Relaxed structures from a DFT study of these cases:
- pseudomorphic Nb on Mg(0001)
- Nb (Im-3m)

They can include metastable forms and reference structures, such as a clean host or a free molecule. Learned potentials proposed many of the starting structures, and made any amorphous part.

Whole layers (Mg8Nb, net moment 1.5 μB), relaxed in r2SCAN+rVV10 with the first 2 atoms held:
9
Lattice="3.1768 0 0 1.5884 2.7512 0 0 0 40" pbc="T T F"
Mg 0 0 2
Mg 3.177 1.834 4.57
Mg 0 0 7.13
Mg 3.177 1.834 9.684
Mg 0 0 12.238
Mg 3.177 1.834 14.787
Mg 0 0 17.347
Mg 3.177 1.834 19.946
Nb 0 0 22.321

Whole layers (Mg8Nb, net moment 1.7 μB), relaxed in r2SCAN+rVV10 with the first 2 atoms held:
9
Lattice="3.1768 0 0 1.5884 2.7512 0 0 0 40" pbc="T T F"
Mg 0 0 2
Mg 3.177 1.834 4.57
Mg 1.588 2.75 7.129
Mg 3.177 1.833 9.681
Mg 1.588 2.749 12.235
Mg 3.177 1.831 14.785
Mg 1.588 2.748 17.343
Mg 3.177 1.83 19.96
Nb 1.588 0.913 22.348

Whole layers (Mg8Nb, net moment 0.7 μB), relaxed in PBEsol with the first 2 atoms held:
9
Lattice="3.1762 0 0 1.5881 2.7507 0 0 0 39.9924" pbc="T T F"
Mg 0 0 2
Mg 3.176 1.834 4.569
Mg 0 0 7.133
Mg 3.176 1.834 9.69
Mg 0 0 12.249
Mg 3.176 1.834 14.799
Mg 0 0 17.362
Mg 3.176 1.834 19.972
Nb 0 0 22.309

Whole layers (Mg8Nb, net moment 0.6 μB), relaxed in rev-vdW-DF2 with the first 2 atoms held:
9
Lattice="3.1893 0 0 1.5946 2.762 0 0 0 40.1572" pbc="T T F"
Mg 0 0 2.008
Mg 3.189 1.841 4.588
Mg 0 0 7.165
Mg 3.189 1.841 9.733
Mg 0 0 12.305
Mg 3.189 1.841 14.866
Mg 0 0 17.441
Mg 3.189 1.841 20.058
Nb 0 0 22.405

Whole layers (Mg8Nb, net moment 1.1 μB), relaxed in RPBE with the first 2 atoms held:
9
Lattice="3.2301 0 0 1.6151 2.7973 0 0 0 40.6712" pbc="T T F"
Mg 0 0 2.034
Mg 3.23 1.865 4.647
Mg 0 0 7.257
Mg 3.23 1.865 9.859
Mg 0 0 12.463
Mg 3.23 1.865 15.056
Mg 0 0 17.661
Mg 3.23 1.865 20.31
Nb 0 0 22.693

Whole layers (Mg8Nb2, net moment 0.3 μB), relaxed in r2SCAN+rVV10 with the first 2 atoms held:
10
Lattice="3.1768 0 0 1.5884 2.7512 0 0 0 40" pbc="T T F"
Mg 0 0 2
Mg 3.177 1.834 4.57
Mg 0 0 7.134
Mg 3.177 1.834 9.691
Mg 0 0 12.255
Mg 3.177 1.835 14.811
Mg 3.177 0.002 17.379
Mg 3.177 1.837 19.989
Nb 3.177 0.004 22.474
Nb 1.588 0.92 24.338

Whole layers (Mg8Nb2, net moment 0.3 μB), relaxed in r2SCAN+rVV10 with the first 2 atoms held:
10
Lattice="3.1768 0 0 1.5884 2.7512 0 0 0 40" pbc="T T F"
Mg 0 0 2
Mg 3.177 1.834 4.57
Mg 0 0 7.135
Mg 3.177 1.834 9.693
Mg 0 0 12.259
Mg 3.177 1.834 14.818
Mg 0 0 17.39
Mg 3.177 1.834 19.998
Nb 0 0 22.495
Nb 3.177 1.834 24.352

Whole layers (Mg8Nb2, net moment 0.6 μB), relaxed in r2SCAN+rVV10 with the first 2 atoms held:
10
Lattice="3.1768 0 0 1.5884 2.7512 0 0 0 40" pbc="T T F"
Mg 0 0 2
Mg 3.177 1.834 4.57
Mg 0.002 0.001 7.134
Mg 3.181 1.837 9.692
Mg 0.005 0.003 12.254
Mg 3.181 1.837 14.809
Mg 0 0.001 17.366
Mg 3.164 1.828 19.947
Nb 0.065 0.039 22.409
Nb 2.436 1.407 24.432

Whole layers (Mg8Nb2), relaxed in PBEsol with the first 2 atoms held:
10
Lattice="3.1762 0 0 1.5881 2.7507 0 0 0 39.9924" pbc="T T F"
Mg 0 0 2
Mg 3.176 1.834 4.569
Mg 0.001 0 7.139
Mg 3.178 1.834 9.704
Mg 0.001 0 12.274
Mg 3.176 1.832 14.835
Mg 4.757 2.745 17.397
Mg 3.152 1.818 19.984
Nb 0.046 0.025 22.424
Nb 2.418 1.394 24.406

Whole layers (Mg8Nb2), relaxed in rev-vdW-DF2 with the first 2 atoms held:
10
Lattice="3.1893 0 0 1.5946 2.762 0 0 0 40.1572" pbc="T T F"
Mg 0 0 2.008
Mg 3.189 1.841 4.588
Mg 0.001 0.001 7.172
Mg 3.191 1.843 9.749
Mg 0.002 0.001 12.331
Mg 3.189 1.841 14.903
Mg 4.777 2.758 17.477
Mg 3.166 1.828 20.071
Nb 0.042 0.024 22.525
Nb 2.425 1.4 24.528

Whole layers (Mg8Nb2), relaxed in RPBE with the first 2 atoms held:
10
Lattice="3.2301 0 0 1.6151 2.7973 0 0 0 40.6712" pbc="T T F"
Mg 0 0 2.034
Mg 3.23 1.865 4.647
Mg 0.001 0 7.263
Mg 3.232 1.865 9.872
Mg 0.002 0 12.486
Mg 3.23 1.863 15.091
Mg 4.838 2.791 17.697
Mg 3.206 1.849 20.328
Nb 0.044 0.022 22.827
Nb 2.457 1.415 24.835

Whole layers (Mg8Nb3, net moment 0.8 μB), relaxed in r2SCAN+rVV10 with the first 2 atoms held:
11
Lattice="3.1768 0 0 1.5884 2.7512 0 0 0 40" pbc="T T F"
Mg 0 0 2
Mg 3.177 1.834 4.57
Mg 0 0 7.129
Mg 3.177 1.835 9.681
Mg 3.177 0.001 12.235
Mg 3.177 1.836 14.781
Mg 3.177 0.002 17.332
Mg 3.177 1.837 19.914
Nb 3.177 0.003 22.345
Nb 1.588 0.919 24.411
Nb 3.177 1.836 26.39

Whole layers (Mg8Nb3, net moment 0.8 μB), relaxed in r2SCAN+rVV10 with the first 2 atoms held:
11
Lattice="3.1768 0 0 1.5884 2.7512 0 0 0 40" pbc="T T F"
Mg 0 0 2
Mg 3.177 1.834 4.57
Mg 0 0 7.13
Mg 3.177 1.836 9.683
Mg 3.177 0.004 12.239
Mg 3.177 1.842 14.787
Mg 3.177 0.012 17.338
Mg 3.177 1.847 19.912
Nb 1.588 2.684 22.342
Nb 1.588 0.212 24.513
Nb 1.588 1.505 26.629

Whole layers (Mg8Nb3, net moment 0.7 μB), relaxed in r2SCAN+rVV10 with the first 2 atoms held:
11
Lattice="3.1768 0 0 1.5884 2.7512 0 0 0 40" pbc="T T F"
Mg 0 0 2
Mg 3.177 1.834 4.57
Mg 0 0 7.129
Mg 3.177 1.834 9.68
Mg 1.588 2.751 12.233
Mg 3.176 1.833 14.779
Mg 4.754 2.744 17.326
Mg 3.154 1.82 19.899
Nb 4.75 2.741 22.337
Nb 2.345 1.352 24.477
Nb 4.718 2.723 26.549

Whole layers (Mg8Nb3), relaxed in PBEsol with the first 2 atoms held:
11
Lattice="3.1762 0 0 1.5881 2.7507 0 0 0 39.9924" pbc="T T F"
Mg 0 0 2
Mg 3.176 1.834 4.569
Mg 0.002 0.001 7.131
Mg 3.18 1.836 9.685
Mg 0.004 0.002 12.241
Mg 3.18 1.837 14.786
Mg 4.759 2.748 17.335
Mg 3.16 1.825 19.914
Nb 4.755 2.746 22.323
Nb 2.354 1.36 24.437
Nb 4.728 2.73 26.484

Whole layers (Mg8Nb3), relaxed in rev-vdW-DF2 with the first 2 atoms held:
11
Lattice="3.1893 0 0 1.5946 2.762 0 0 0 40.1572" pbc="T T F"
Mg 0 0 2.008
Mg 3.189 1.841 4.588
Mg 1.594 2.762 7.164
Mg 3.188 1.841 9.73
Mg 4.78 2.759 12.297
Mg 3.184 1.838 14.852
Mg 4.767 2.752 17.412
Mg 3.159 1.823 19.996
Nb 4.759 2.747 22.417
Nb 2.347 1.354 24.553
Nb 4.73 2.73 26.621

Whole layers (Mg8Nb3), relaxed in RPBE with the first 2 atoms held:
11
Lattice="3.2301 0 0 1.6151 2.7973 0 0 0 40.6712" pbc="T T F"
Mg 0 0 2.034
Mg 3.23 1.865 4.647
Mg 0.001 0.001 7.255
Mg 3.233 1.867 9.853
Mg 0.003 0.002 12.452
Mg 3.234 1.867 15.041
Mg 4.841 2.795 17.634
Mg 3.216 1.857 20.254
Nb 4.836 2.792 22.714
Nb 2.393 1.382 24.87
Nb 4.806 2.775 26.952

Whole layers (Mg8Nb, net moment 1.1 μB), relaxed in r2SCAN+rVV10 with the first 2 atoms held:
9
Lattice="3.1768 0 0 1.5884 2.7512 0 0 0 40" pbc="T T F"
Mg 0 0 2
Mg 3.177 1.834 4.57
Mg 0 0 7.129
Mg 3.177 1.834 9.686
Mg 0 0 12.239
Mg 3.177 1.834 14.791
Mg 0 0 17.368
Nb 3.177 1.834 19.783
Mg 0 0 22.176

Whole layers (Mg8Nb, net moment 0.9 μB), relaxed in r2SCAN+rVV10 with the first 2 atoms held:
9
Lattice="3.1768 0 0 1.5884 2.7512 0 0 0 40" pbc="T T F"
Mg 0 0 2
Mg 3.177 1.834 4.57
Mg 0 0 7.128
Mg 3.177 1.834 9.686
Mg 0 0 12.238
Mg 3.177 1.834 14.792
Mg 0 0 17.371
Nb 3.177 1.834 19.782
Mg 1.588 0.917 22.155

Whole layers (Mg8Nb), relaxed in PBEsol with the first 2 atoms held:
9
Lattice="3.1762 0 0 1.5881 2.7507 0 0 0 39.9924" pbc="T T F"
Mg 0 0 2
Mg 3.176 1.834 4.569
Mg 0 0 7.134
Mg 3.176 1.834 9.694
Mg 0 0 12.248
Mg 3.176 1.834 14.799
Mg 0 0 17.371
Nb 3.176 1.834 19.766
Mg 0 0 22.111

Whole layers (Mg8Nb), relaxed in rev-vdW-DF2 with the first 2 atoms held:
9
Lattice="3.1893 0 0 1.5946 2.762 0 0 0 40.1572" pbc="T T F"
Mg 0 0 2.008
Mg 3.189 1.841 4.588
Mg 0 0 7.165
Mg 3.189 1.841 9.735
Mg 0 0 12.299
Mg 3.189 1.841 14.859
Mg 0 0 17.435
Nb 3.189 1.841 19.843
Mg 0 0 22.207

Whole layers (Mg8Nb, net moment 0.5 μB), relaxed in RPBE with the first 2 atoms held:
9
Lattice="3.2301 0 0 1.6151 2.7973 0 0 0 40.6712" pbc="T T F"
Mg 0 0 2.034
Mg 3.23 1.865 4.647
Mg 0 0 7.256
Mg 3.23 1.865 9.859
Mg 0 0 12.456
Mg 3.23 1.865 15.05
Mg 0 0 17.668
Nb 3.23 1.865 20.104
Mg 0 0 22.482
